Relaxed structures from a DFT study of these cases:
- Al on In's site with added H near the interface of amorphous HfO2 on amorphous In3GaZn2O8
- Al on In's site near the interface of amorphous HfO2 on amorphous In3GaZn2O8

They can include metastable forms and reference structures, such as a clean host or a free molecule. Learned potentials proposed many of the starting structures, and made any amorphous part.

A periodic cell (AlGa10Hf40In29O160Zn20, charge +2), relaxed in r2SCAN:
260
Lattice="11 0 0 0 11 0 0 0 26.6804" pbc="T T T"
O 4.353 5.728 0.339
In 1.732 9.229 0.261
O 5.096 10.988 0.508
Ga 0.839 4.069 0.736
O 3.483 8.243 0.739
O 10.522 5.386 0.927
In 9.641 1.812 0.953
Zn 5.12 1.859 1.053
O 0.408 7.779 1.14
O 7.012 5.272 1.439
Zn 6.918 7.363 1.412
O 7.429 9.647 1.485
O 8.861 7.326 1.589
In 9.625 9.368 1.807
In 1.907 0.935 1.941
O 0.593 2.591 1.905
O 0.714 10.201 1.91
O 1.952 5.031 1.983
In 4.896 9.484 1.954
In 3.677 6.492 2.127
Zn 7.244 0.406 2.287
In 8.894 5.257 2.349
O 3.591 2.146 2.358
Ga 0.743 6.436 2.404
O 9.249 0.387 2.494
Zn 5.928 4.096 2.468
O 6.412 2.245 2.553
O 9.145 3.186 2.766
O 5.417 7.588 2.773
O 3.161 10.405 2.917
Zn 3.033 3.768 3.237
O 2.127 7.307 3.317
O 4.605 4.999 3.494
O 5.823 10.679 3.554
O 10.534 5.892 3.683
In 1.573 9.236 3.683
Zn 4.306 0.876 3.757
O 10.296 9.063 3.919
Zn 7.767 2.422 3.985
In 10.994 3.378 3.958
O 0.682 1.269 4.256
O 7.924 5.617 4.258
In 9.976 0.095 4.529
In 5.834 6.567 4.655
In 9.305 7.352 4.728
O 1.887 3.841 4.774
O 7.349 8.077 4.932
O 8.051 0.682 4.977
In 6.696 9.933 5.322
O 3.552 1.365 5.417
O 9.808 3.644 5.641
O 7.092 3.09 5.709
O 3.895 6.895 5.673
O 1.906 9.289 5.743
Ga 8.121 4.646 5.87
In 2.672 5.222 6.098
In 1.593 1.222 6.157
O 6.362 5.509 6.38
O 4.801 9.698 6.352
Ga 3.406 8.459 6.484
O 10.748 0.007 6.55
O 9.997 7.898 6.635
Ga 4.316 0.433 6.807
Zn 5.525 3.604 6.88
In 7.683 1.424 6.982
Zn 0.417 9.159 6.996
O 7.519 10.341 7.224
O 1.012 5.498 7.298
O 5.607 1.579 7.385
O 3.83 4.257 7.498
O 8.869 5.295 7.498
In 10.606 3.943 7.635
O 2.794 0.355 7.825
O 0.896 2.256 7.889
Ga 9.283 6.999 8.024
O 9.153 2.297 8.117
Zn 6.443 6.064 8.178
O 2.849 8.12 8.244
In 10.432 0.568 8.555
Zn 1.549 6.67 8.691
O 6.355 4.11 8.816
O 7.657 7.506 8.825
O 0.596 9.655 8.958
In 7.06 9.613 9.074
Zn 2.212 2.006 9.28
Zn 5.453 1.345 9.373
O 10.615 7.013 9.423
In 2.816 9.917 9.401
In 4.312 4.526 9.544
O 5.078 10.401 9.568
O 7.317 1.256 9.677
In 8.049 3.385 9.739
O 10.084 4.238 9.815
O 5.272 6.47 9.8
O 9.068 9.996 9.765
O 4.049 2.491 9.852
O 2.555 5.83 10.166
Ga 10.447 8.793 10.246
O 10.509 1.022 10.555
O 2.381 0.521 10.661
Ga 9.809 5.826 10.883
O 1.687 3.035 11.035
In 6.979 7.018 11.019
In 3.775 7.217 11.148
In 8.508 0.589 11.204
O 7.999 5.235 11.202
O 6.701 9.083 11.216
O 9.198 7.636 11.352
O 3.529 9.192 11.381
In 10.684 2.889 11.531
Ga 5.166 10.133 11.548
Zn 0.905 0.144 11.833
O 8.569 2.673 11.766
In 3.556 1.971 11.877
O 4.028 4.192 11.945
O 0.475 9.162 11.855
In 1.979 4.861 12.003
O 5.456 0.911 12.224
O 10.806 5.061 12.294
O 5.34 6.753 12.539
Zn 7.973 4.126 12.931
O 2.362 6.81 12.92
In 8.846 8.75 13.048
O 8.229 10.724 13.049
O 10.889 1.333 13.106
Ga 4.965 5.069 13.233
Al 1.129 8.152 13.182
O 2.633 0.941 13.482
O 5.187 9.853 13.614
O 10.772 7.102 13.742
O 1.504 3.776 13.789
O 6.269 3.94 13.779
O 7.575 7.523 13.995
Zn 5.765 8.02 14.024
Hf 6.268 0.506 14.236
Zn 3.341 10.292 14.279
Zn 9.712 0.516 14.449
O 10.461 8.434 14.402
O 8.909 4.708 14.485
Hf 10.964 5.007 14.498
O 2.103 8.738 14.56
Hf 1.23 1.924 14.661
O 4.235 5.341 14.924
O 5.073 1.891 15.133
O 8.046 0.662 15.313
O 10.633 3.075 15.369
Hf 3.026 7.007 15.357
O 0.371 0.092 15.46
Zn 8.272 6.594 15.495
O 4.772 8.005 15.673
Hf 5.683 3.901 15.799
O 1.475 5.754 15.789
O 5.863 10.741 16.139
O 3.041 10.626 16.217
O 2.403 2.263 16.257
O 9.99 5.879 16.271
O 7.325 2.828 16.442
O 6.851 5.427 16.406
Hf 9.087 3.88 16.534
Hf 1.236 9.719 16.686
Hf 4.236 1.11 16.891
O 7.598 7.924 17.004
O 2.35 7.804 17.156
Hf 5.777 8.927 17.195
Hf 7.732 0.919 17.291
O 4.497 3.432 17.348
O 10.74 8.268 17.402
Hf 0.589 6.365 17.622
O 9.415 10.689 17.644
O 0.12 4.114 17.664
Hf 2.022 3.321 17.909
O 9.267 2.135 18.061
O 5.897 1.274 18.296
O 8.582 4.705 18.269
Hf 8.987 8.793 18.338
Hf 7.002 6.055 18.357
O 5.258 7.412 18.43
O 1.25 10.649 18.448
O 4.445 9.949 18.478
O 7.172 10.024 18.504
O 3.333 1.85 18.685
O 2.169 5.199 18.71
O 0.894 2.121 19.12
Hf 10.461 0.566 19.199
O 5.924 4.816 19.328
Hf 5.194 3 19.445
Hf 10.055 3.703 19.449
O 10.666 5.912 19.506
O 8.288 7.206 19.497
Hf 3.614 8.198 19.466
O 1.521 7.758 19.766
O 9.992 9.495 19.974
Hf 5.878 10.732 20.034
Hf 2.461 0.702 20.132
O 6.809 2.432 20.464
O 9.775 1.948 20.628
Hf 1.521 5.803 20.632
O 4.489 1.054 20.738
O 3.633 6.581 20.665
O 8.71 4.514 20.75
O 2.688 9.752 20.772
O 5.035 9.051 20.885
O 0.58 0.2 20.993
O 0.465 3.993 21.027
O 4.266 3.689 21.143
Hf 9.275 6.367 21.15
Hf 0.674 9.084 21.205
O 7.293 10.654 21.387
O 2.255 1.932 21.747
O 0.091 6.995 21.877
Hf 7.469 3.469 21.971
Hf 0.25 2.141 22.082
O 8.005 7.628 22.095
Hf 4.394 5.496 22.234
O 6.41 5.195 22.383
O 2.248 5.638 22.528
Hf 3.883 9.138 22.629
Hf 4.132 2.154 22.663
Hf 8.186 9.536 22.679
O 1.949 8.567 22.836
O 10.202 9.4 22.797
O 4.189 0.035 23.123
O 8.87 5.4 23.091
O 6.185 2.347 23.234
O 8.916 2.607 23.227
O 4.801 7.372 23.27
O 4.03 4.052 23.631
O 0.577 0.674 23.714
O 0.438 3.251 23.802
Hf 7.261 6.588 23.811
Hf 1.349 6.857 23.835
O 7.268 8.651 24.28
O 8.617 10.925 24.259
Hf 9.732 4.207 24.526
O 3.212 1.833 24.567
Hf 7.525 1.702 24.668
Hf 10.504 10.24 24.7
O 6.138 0.192 24.918
O 10.934 5.898 24.918
O 3.747 9.193 24.865
O 5.756 5.79 25.001
O 2.809 6.299 25.053
O 0.581 8.491 25.246
Hf 4.133 0.118 25.267
Hf 1.171 1.894 25.254
O 8.043 3.514 25.447
O 8.398 6.27 25.511
Hf 3.871 4.302 25.606
Hf 4.49 7.371 25.606
Hf 7.28 9.896 26.092
O 10.856 0.56 26.203
O 10.597 3.12 26.191
O 9.29 9.148 26.227
O 5.321 3.135 26.333
O 2.174 3.499 26.279
Zn 6.78 4.686 26.302
Hf 10.031 7.107 26.362
O 2.393 0.288 26.505
O 7.929 0.974 26.645
O 6.042 8.286 26.577

A periodic cell (AlGa10Hf40In29O160Zn20, charge +1, net moment 1 μB), relaxed in r2SCAN:
260
Lattice="11 0 0 0 11 0 0 0 26.6804" pbc="T T T"
O 4.348 5.736 0.328
In 1.728 9.234 0.261
O 5.092 10.992 0.498
Ga 0.84 4.072 0.736
O 3.484 8.254 0.723
O 10.51 5.383 0.911
In 9.639 1.816 0.953
Zn 5.115 1.857 1.072
O 0.408 7.775 1.128
O 7.013 5.28 1.431
Zn 6.91 7.368 1.42
O 7.418 9.663 1.489
O 8.855 7.333 1.587
In 9.62 9.376 1.8
In 1.905 0.936 1.947
O 0.6 2.591 1.907
O 0.708 10.203 1.899
O 1.948 5.046 1.967
In 4.884 9.497 1.954
In 3.666 6.502 2.113
Zn 7.238 0.403 2.338
In 8.892 5.252 2.346
O 3.595 2.136 2.393
Ga 0.737 6.442 2.407
O 9.248 0.392 2.487
O 6.441 2.261 2.525
Zn 5.932 4.106 2.469
O 9.156 3.185 2.762
O 5.398 7.598 2.765
O 3.14 10.399 2.92
Zn 3.032 3.78 3.235
O 2.119 7.325 3.303
O 4.601 5.011 3.477
O 5.781 10.693 3.559
O 10.512 5.908 3.671
In 1.549 9.243 3.699
Zn 4.24 0.852 3.829
O 10.276 9.07 3.905
Zn 7.765 2.446 3.987
In 0 3.348 3.983
O 0.683 1.247 4.283
O 7.894 5.603 4.251
In 9.946 0.101 4.534
O 1.877 3.901 4.746
In 5.785 6.569 4.669
In 9.255 7.357 4.689
O 8.008 0.681 4.941
O 7.301 8.082 4.886
In 6.64 9.927 5.328
O 3.498 1.314 5.495
O 9.777 3.606 5.636
O 7.054 3.088 5.705
O 3.847 6.91 5.69
O 1.866 9.315 5.763
Ga 8.084 4.641 5.871
In 2.648 5.219 6.142
In 1.541 1.1 6.233
O 6.325 5.513 6.388
O 4.761 9.688 6.375
Ga 3.355 8.461 6.543
O 10.653 0.001 6.556
O 9.93 7.876 6.588
Ga 4.279 0.407 6.91
Zn 5.5 3.592 6.92
In 7.661 1.412 6.96
Zn 0.332 9.142 6.973
O 7.507 10.331 7.194
O 0.996 5.456 7.343
O 5.59 1.574 7.399
O 3.822 4.279 7.537
O 8.833 5.258 7.478
In 10.573 3.911 7.649
O 2.75 0.31 7.91
O 0.841 2.203 7.935
Ga 9.185 6.984 7.973
O 9.108 2.267 8.131
Zn 6.326 6.071 8.197
O 2.796 8.097 8.287
In 10.36 0.523 8.623
O 6.311 4.084 8.841
Zn 1.499 6.642 8.761
O 7.577 7.514 8.773
O 0.552 9.676 8.875
In 7.05 9.662 9.068
O 10.52 6.951 9.313
Zn 5.437 1.357 9.403
Zn 2.13 1.96 9.358
In 2.692 9.865 9.522
O 5.008 10.423 9.533
In 4.268 4.517 9.606
O 7.302 1.132 9.667
In 8.011 3.353 9.742
O 10.045 4.205 9.8
O 5.215 6.465 9.841
O 9.106 9.954 9.766
O 3.991 2.464 9.866
O 2.54 5.81 10.224
Ga 10.519 8.693 10.201
O 10.465 1.013 10.653
O 2.248 0.486 10.774
Ga 9.795 5.841 10.832
In 6.973 7.055 10.989
O 1.665 3.035 11.105
O 6.67 9.105 11.132
O 7.979 5.248 11.174
In 3.683 7.259 11.21
In 8.471 0.519 11.254
O 9.175 7.631 11.317
O 0.993 8.371 11.312
O 3.587 9.239 11.467
Ga 5.191 10.174 11.507
In 10.629 2.935 11.551
O 8.487 2.649 11.735
In 3.533 1.962 11.894
Zn 0.777 0.164 11.988
O 4.023 4.188 11.984
In 1.962 4.879 12.062
O 5.449 0.938 12.206
O 10.785 5.085 12.237
O 5.359 6.804 12.546
Zn 8.01 4.151 12.89
O 8.059 10.625 13.04
O 2.43 6.786 13.131
Al 1.049 8.252 13.117
In 9.133 8.661 13.121
O 10.879 9.829 13.147
Ga 4.975 5.12 13.223
O 10.812 1.625 13.262
O 2.629 1.006 13.544
O 5.212 9.895 13.639
O 6.326 4.047 13.768
O 1.433 3.932 13.883
O 10.743 7.269 13.864
Zn 5.84 8.086 13.983
O 7.671 7.648 14.057
Hf 6.391 0.464 14.188
Zn 3.349 10.307 14.242
Zn 9.875 0.272 14.392
O 9.034 4.615 14.445
Hf 10.954 5.33 14.453
O 2.057 8.806 14.591
Hf 1.266 2.027 14.672
O 4.28 5.353 14.946
O 5.17 1.929 15.105
O 8.2 0.615 15.299
Hf 3.048 7.031 15.276
O 0.493 0.243 15.592
Zn 8.3 6.713 15.551
O 4.809 8.029 15.636
O 10.744 3.217 15.664
Hf 5.731 3.907 15.753
O 1.49 5.872 15.85
O 5.978 10.786 16.146
O 2.513 2.348 16.239
O 3.165 10.668 16.215
O 9.964 5.967 16.308
O 7.371 2.812 16.399
O 6.998 5.385 16.397
Hf 9.038 3.979 16.534
Hf 1.364 9.791 16.672
Hf 4.335 1.175 16.851
O 7.604 7.946 17.022
Hf 7.795 0.916 17.241
O 2.445 7.873 17.214
Hf 5.78 8.956 17.163
O 10.782 8.349 17.331
O 4.589 3.47 17.356
O 0.167 4.138 17.625
Hf 0.652 6.482 17.638
O 9.46 10.707 17.653
Hf 2.097 3.339 17.901
O 9.298 2.157 18.084
O 5.951 1.29 18.294
O 8.59 4.708 18.315
Hf 9.018 8.824 18.326
Hf 7.017 6.082 18.357
O 5.28 7.413 18.4
O 4.483 9.944 18.479
O 7.213 10.024 18.499
O 1.329 10.668 18.475
O 3.388 1.878 18.676
O 2.188 5.211 18.709
O 0.935 2.142 19.089
Hf 10.514 0.588 19.18
Hf 5.251 3.012 19.439
Hf 10.07 3.688 19.44
O 5.956 4.851 19.358
Hf 3.598 8.186 19.386
O 10.686 5.886 19.481
O 8.319 7.214 19.488
O 1.491 7.742 19.711
O 10.026 9.496 19.96
Hf 5.914 10.72 20.015
Hf 2.511 0.694 20.101
O 6.853 2.464 20.479
O 9.827 1.94 20.631
Hf 1.528 5.795 20.627
O 3.623 6.605 20.649
O 4.532 1.054 20.726
O 2.714 9.726 20.735
O 8.767 4.495 20.776
O 5.069 9.051 20.869
O 0.627 0.201 20.983
O 0.505 3.985 21.017
O 4.286 3.692 21.129
Hf 9.29 6.365 21.138
Hf 0.696 9.09 21.184
O 7.327 10.661 21.378
O 2.292 1.929 21.726
O 0.101 6.992 21.857
Hf 7.488 3.494 21.994
Hf 0.298 2.139 22.074
O 8.027 7.626 22.09
Hf 4.401 5.5 22.207
O 6.416 5.212 22.377
O 2.26 5.642 22.523
Hf 3.91 9.132 22.589
Hf 4.156 2.155 22.65
Hf 8.205 9.537 22.668
O 1.967 8.563 22.811
O 10.225 9.406 22.781
O 4.199 0.031 23.105
O 8.865 5.394 23.094
O 6.199 2.356 23.238
O 8.928 2.609 23.239
O 4.816 7.369 23.257
O 4.045 4.06 23.617
O 0.603 0.673 23.711
O 0.453 3.25 23.799
Hf 7.263 6.598 23.808
Hf 1.36 6.866 23.827
O 8.632 10.927 24.243
O 7.276 8.659 24.269
Hf 9.743 4.204 24.525
O 3.227 1.837 24.554
Hf 7.542 1.7 24.665
Hf 10.516 10.245 24.69
O 3.759 9.193 24.847
O 6.146 0.193 24.911
O 10.937 5.907 24.903
O 5.762 5.791 24.999
O 2.813 6.306 25.044
O 0.589 8.498 25.235
Hf 4.139 0.115 25.252
Hf 1.185 1.893 25.255
O 8.051 3.517 25.449
O 8.398 6.279 25.506
Hf 3.878 4.306 25.595
Hf 4.497 7.378 25.597
Hf 7.283 9.902 26.093
O 10.863 0.562 26.194
O 10.606 3.117 26.188
O 9.293 9.153 26.222
O 5.312 3.14 26.347
O 2.18 3.504 26.275
Zn 6.78 4.683 26.301
Hf 10.031 7.107 26.357
O 2.399 0.295 26.497
O 7.946 0.97 26.625
O 6.052 8.285 26.568

A periodic cell (AlGa10Hf40In29O160Zn20), relaxed in r2SCAN:
260
Lattice="11 0 0 0 11 0 0 0 26.6804" pbc="T T T"
O 4.357 5.751 0.322
In 1.733 9.249 0.267
O 5.088 0.009 0.512
O 3.488 8.264 0.724
Ga 0.834 4.083 0.751
O 10.517 5.402 0.92
In 9.63 1.828 0.96
Zn 5.118 1.873 1.087
O 0.411 7.787 1.13
O 7.017 5.293 1.433
Zn 6.912 7.383 1.423
O 7.425 9.674 1.489
O 8.857 7.346 1.569
In 9.626 9.387 1.808
O 0.603 2.602 1.919
O 0.718 10.209 1.913
In 1.906 0.946 1.969
O 1.953 5.056 1.978
In 4.886 9.506 1.96
In 3.675 6.508 2.112
Zn 7.248 0.404 2.357
O 3.597 2.151 2.406
In 8.899 5.273 2.351
Ga 0.745 6.458 2.412
O 9.259 0.402 2.499
O 6.45 2.264 2.534
Zn 5.955 4.111 2.484
O 9.162 3.202 2.756
O 5.404 7.606 2.766
O 3.148 10.408 2.933
Zn 3.042 3.794 3.264
O 2.132 7.341 3.294
O 4.614 5.018 3.469
O 5.796 10.692 3.568
O 10.519 5.931 3.676
In 1.56 9.251 3.722
Zn 4.262 0.861 3.828
O 10.284 9.073 3.904
Zn 7.794 2.45 3.988
In 0.009 3.354 3.987
O 7.901 5.611 4.247
O 0.697 1.251 4.287
In 9.968 0.093 4.559
In 5.795 6.574 4.671
In 9.275 7.364 4.722
O 1.878 3.916 4.766
O 8.03 0.683 4.943
O 7.316 8.088 4.875
In 6.66 9.927 5.345
O 3.521 1.328 5.488
O 9.789 3.618 5.633
O 7.069 3.094 5.691
O 3.861 6.894 5.683
O 1.877 9.271 5.779
Ga 8.097 4.652 5.872
In 1.565 1.148 6.242
In 2.639 5.228 6.191
O 6.34 5.518 6.385
O 4.771 9.681 6.357
Ga 3.378 8.439 6.55
O 9.94 7.936 6.601
O 10.708 10.99 6.569
Ga 4.297 0.401 6.896
Zn 5.52 3.583 6.884
In 7.669 1.418 6.962
Zn 0.39 9.133 7.054
O 7.531 10.337 7.203
O 5.606 1.561 7.402
O 8.863 5.312 7.444
O 1.007 5.494 7.396
O 3.842 4.224 7.501
In 10.584 3.939 7.663
O 2.767 0.295 7.885
O 0.877 2.24 7.924
Ga 9.193 7.037 7.987
O 9.12 2.282 8.101
Zn 6.357 6.071 8.198
O 2.829 8.068 8.291
In 10.357 0.511 8.609
O 6.352 4.07 8.806
O 7.572 7.533 8.774
Zn 1.476 6.648 8.901
O 0.598 9.684 8.963
In 7.112 9.671 9.102
O 10.494 6.986 9.318
Zn 5.463 1.326 9.416
Zn 2.139 1.958 9.368
In 2.762 9.849 9.498
O 5.06 10.392 9.535
In 4.325 4.463 9.568
O 7.333 1.144 9.7
In 8.029 3.328 9.752
O 10.034 4.214 9.792
O 5.24 6.441 9.832
O 9.142 9.971 9.781
O 4.017 2.436 9.876
O 2.615 5.611 10.174
Ga 10.628 8.723 10.367
O 10.475 1.123 10.559
O 2.33 0.472 10.733
Ga 9.788 5.871 10.796
In 6.969 7.059 11.018
In 3.615 7.207 11.103
O 1.312 7.858 11.055
O 1.652 2.956 11.15
O 7.974 5.25 11.172
O 6.726 9.114 11.182
In 8.554 0.525 11.277
O 9.185 7.629 11.34
O 3.619 9.191 11.441
Ga 5.209 10.132 11.528
In 10.611 2.967 11.591
O 8.488 2.66 11.761
Zn 0.827 0.268 11.914
In 3.56 1.917 11.919
O 4.036 4.09 12.052
In 1.99 4.776 12.064
O 5.457 0.902 12.22
O 10.813 5.136 12.179
O 10.971 9.549 12.265
O 5.304 6.793 12.535
Zn 8.014 4.175 12.892
Al 1.171 8.124 12.857
O 10.79 1.446 13.14
O 2.374 6.584 13.149
In 9.157 8.757 13.113
O 8.136 10.689 13.101
Ga 4.962 5.109 13.235
O 2.575 0.985 13.534
O 5.189 9.851 13.633
O 6.358 4.095 13.802
O 10.777 7.412 13.778
O 1.206 3.852 13.922
Zn 5.843 8.049 13.988
O 7.705 7.682 14.054
Hf 6.307 0.431 14.22
Zn 3.285 10.296 14.215
Hf 10.965 5.501 14.342
O 2.136 8.732 14.332
O 9.148 4.568 14.406
Zn 9.7 0.669 14.626
Hf 1.124 1.967 14.684
O 4.245 5.32 14.945
O 5.146 1.933 15.102
Hf 3.026 7.022 15.22
O 8.003 0.504 15.417
O 0.4 10.925 15.384
O 10.375 2.417 15.643
Zn 8.247 6.702 15.568
O 4.796 7.99 15.641
Hf 5.731 3.925 15.773
O 1.47 5.834 15.789
O 2.407 2.318 16.225
O 9.979 5.963 16.206
O 3.049 10.659 16.209
O 5.775 10.749 16.151
O 7.409 2.86 16.411
Hf 9.218 3.857 16.413
O 6.854 5.494 16.374
Hf 1.287 9.759 16.708
Hf 4.25 1.167 16.819
O 7.589 7.969 17.036
O 2.313 7.866 17.086
Hf 5.745 8.935 17.164
Hf 7.743 0.97 17.332
O 4.536 3.445 17.334
O 10.705 8.306 17.377
O 0.12 4.131 17.564
Hf 0.609 6.439 17.577
O 9.431 10.73 17.685
Hf 2.019 3.349 17.876
O 9.21 2.136 18.234
O 8.615 4.713 18.186
O 5.88 1.298 18.289
Hf 7.047 6.041 18.336
Hf 8.98 8.844 18.349
O 5.255 7.419 18.43
O 4.444 9.941 18.507
O 7.168 10.06 18.508
O 1.245 10.704 18.482
O 3.319 1.883 18.665
O 2.16 5.221 18.691
O 0.867 2.187 19.117
Hf 10.447 0.617 19.232
O 5.953 4.816 19.314
Hf 5.189 3.013 19.42
Hf 10.046 3.734 19.408
O 10.677 5.93 19.476
O 8.302 7.221 19.491
Hf 3.647 8.21 19.47
O 1.538 7.788 19.748
O 9.988 9.509 20.005
Hf 5.874 10.751 20.017
Hf 2.459 0.725 20.11
O 6.796 2.425 20.467
Hf 1.525 5.825 20.608
O 4.482 1.072 20.727
O 9.783 2.002 20.696
O 8.687 4.545 20.703
O 3.639 6.581 20.663
O 2.697 9.783 20.785
O 5.043 9.06 20.901
O 0.588 0.236 21.01
O 0.456 4.044 21.033
O 4.278 3.711 21.138
Hf 9.293 6.382 21.122
Hf 0.686 9.114 21.195
O 7.285 10.658 21.388
O 2.268 1.971 21.733
Hf 7.487 3.474 21.948
O 0.104 7.023 21.859
Hf 0.273 2.195 22.084
O 8.025 7.637 22.088
Hf 4.4 5.508 22.227
O 6.42 5.202 22.379
O 2.251 5.654 22.518
Hf 3.886 9.167 22.627
Hf 4.137 2.174 22.651
Hf 8.198 9.547 22.668
O 1.955 8.587 22.838
O 10.217 9.418 22.802
O 4.189 0.065 23.125
O 8.887 5.403 23.068
O 6.189 2.369 23.23
O 8.905 2.635 23.252
O 4.798 7.392 23.27
O 4.032 4.07 23.63
O 0.586 0.7 23.725
O 0.431 3.282 23.822
Hf 7.279 6.595 23.795
Hf 1.354 6.872 23.818
O 8.619 10.941 24.247
O 7.282 8.66 24.272
Hf 9.717 4.238 24.543
O 3.21 1.86 24.568
Hf 7.528 1.722 24.663
Hf 10.508 10.263 24.695
O 6.138 0.208 24.918
O 10.945 5.921 24.914
O 3.758 9.222 24.863
O 5.771 5.81 24.992
O 2.814 6.32 25.043
O 0.585 8.515 25.246
Hf 4.133 0.147 25.271
Hf 1.166 1.914 25.265
O 8.035 3.528 25.468
O 8.423 6.258 25.486
Hf 3.861 4.318 25.603
Hf 4.501 7.392 25.589
Hf 7.285 9.918 26.093
O 10.855 0.576 26.209
O 10.592 3.134 26.205
O 9.29 9.165 26.223
O 2.168 3.523 26.285
Zn 6.758 4.695 26.307
O 5.298 3.149 26.351
Hf 10.039 7.128 26.358
O 2.395 0.315 26.514
O 7.941 0.981 26.626
O 6.052 8.302 26.57
